Relaxed structures: F-43m NbRuSb(100) on Fm-3m CaSe(100)

2 cells of NbRuSb(100) on 2 of CaSe(100), with [001] along [001]; the film is strained by −3.7% and −3.7% in the plane and +3.7% along its normal. The learned potential PET-MAD placed the film on the substrate, for up to three pairs of terminations. DFT then relaxed up to 6 Å on each side of the interface, with the rest of the substrate held and the rest of the film rigid, and the same atoms of each slab alone.

The interface (14 Ca, 16 Nb, 16 Ru, 16 Sb and 14 Se atoms), relaxed in r2SCAN+rVV10:
76
Lattice="4.1864 4.1864 0 -4.1864 4.1864 0 0 0 57.6" pbc="T T F"
Se -2.093 2.092 6.557
Se -2.093 6.279 6.557
Ca -4.186 4.185 6.669
Ca 0.001 4.185 6.669
Ca -2.093 2.093 9.522
Ca 2.094 2.093 9.522
Se -0.002 4.186 9.563
Se 4.185 4.186 9.563
Ca 0 0 12.501
Se -2.093 2.093 12.501
Se 2.093 2.093 12.501
Ca 0 4.186 12.501
Se 0 0 15.461
Ca -2.093 2.093 15.461
Ca 2.093 2.093 15.461
Se 0 4.186 15.461
Ca 0 0 18.422
Se -2.093 2.093 18.422
Se 2.093 2.093 18.422
Ca 0 4.186 18.422
Ca 2.094 2.117 21.387
Se -4.169 4.188 21.351
Se -0.015 4.188 21.351
Ca 2.095 6.258 21.387
Ca -4.051 4.188 24.25
Ca -0.13 4.188 24.25
Se 2.096 2.15 24.404
Se 2.096 6.227 24.406
Ru 2.097 4.187 26.14
Nb -2.09 2.107 27.451
Sb -4.062 4.189 27.471
Sb -0.117 4.189 27.471
Nb -2.09 6.269 27.451
Ru 0.004 2.096 29.084
Ru 0.005 6.282 29.084
Sb -2.089 2.095 30.667
Nb -4.177 4.189 30.657
Nb 0 4.189 30.657
Sb -2.089 6.282 30.666
Ru -2.089 4.188 32.256
Ru 2.098 4.188 32.256
Nb -2.089 2.097 33.852
Nb 2.098 2.097 33.852
Sb -4.183 4.187 33.85
Sb 0.003 4.187 33.85
Ru 0.004 2.095 35.446
Ru 0.004 6.282 35.446
Nb 0.005 0.004 37.042
Sb -2.09 2.094 37.04
Nb 0.005 4.19 37.042
Sb -2.09 6.28 37.04
Ru -2.089 4.188 38.635
Ru 2.098 4.188 38.635
Nb -2.089 2.097 40.232
Nb 2.098 2.097 40.232
Sb -4.183 4.187 40.23
Sb 0.003 4.187 40.23
Ru 0.004 2.095 41.825
Ru 0.004 6.282 41.825
Nb 0.005 0.004 43.422
Sb -2.09 2.094 43.42
Nb 0.005 4.19 43.422
Sb -2.09 6.28 43.42
Ru -2.089 4.188 45.015
Ru 2.098 4.188 45.015
Nb -2.089 2.09 46.623
Nb 2.098 2.109 46.622
Sb -4.178 4.191 46.578
Sb -0.001 4.19 46.579
Ru 0.005 2.096 48.183
Ru 0.005 6.285 48.182
Nb -4.03 4.192 49.661
Nb -0.147 4.192 49.665
Sb 2.099 2.365 49.979
Sb 2.099 6.011 49.985
Ru -2.083 4.189 51.084

The strained slab of F-43m NbRuSb(100) alone (16 Nb, 16 Ru and 16 Sb atoms), relaxed in r2SCAN+rVV10:
48
Lattice="4.1864 4.1864 0 -4.1864 4.1864 0 0 0 38.4" pbc="T T F"
Ru 2.101 4.189 6.73
Sb -3.923 4.187 7.867
Sb -0.248 4.187 7.867
Nb 2.101 2.234 8.143
Nb 2.101 6.14 8.143
Ru 0.008 2.094 9.646
Ru 0.008 6.28 9.646
Sb -2.085 2.096 11.249
Nb -4.175 4.187 11.197
Nb 0.004 4.187 11.197
Sb -2.085 6.277 11.249
Ru -2.085 4.186 12.82
Ru 2.101 4.186 12.82
Nb -2.085 2.095 14.417
Sb -4.18 4.185 14.415
Sb 0.007 4.185 14.415
Nb -2.085 6.281 14.417
Ru 0.008 2.093 16.01
Ru 0.008 6.279 16.01
Sb -2.086 2.092 17.605
Nb -4.178 4.188 17.606
Nb 0.008 4.188 17.606
Sb -2.086 6.278 17.605
Ru -2.085 4.186 19.2
Ru 2.101 4.186 19.2
Nb -2.085 2.095 20.796
Sb -4.18 4.185 20.794
Sb 0.007 4.185 20.794
Nb -2.085 6.281 20.796
Ru 0.008 2.093 22.39
Ru 0.008 6.279 22.39
Sb -2.086 2.092 23.984
Nb -4.178 4.188 23.986
Nb 0.008 4.188 23.986
Sb -2.086 6.278 23.984
Ru -2.085 4.186 25.579
Ru 2.101 4.186 25.579
Sb -4.174 4.189 27.142
Sb 0.003 4.188 27.143
Nb -2.085 2.087 27.188
Nb 2.101 2.107 27.186
Ru 0.008 2.094 28.747
Ru 0.008 6.283 28.746
Nb -4.027 4.19 30.226
Nb -0.144 4.19 30.229
Sb 2.102 2.362 30.543
Sb 2.102 6.009 30.55
Ru -2.079 4.187 31.648
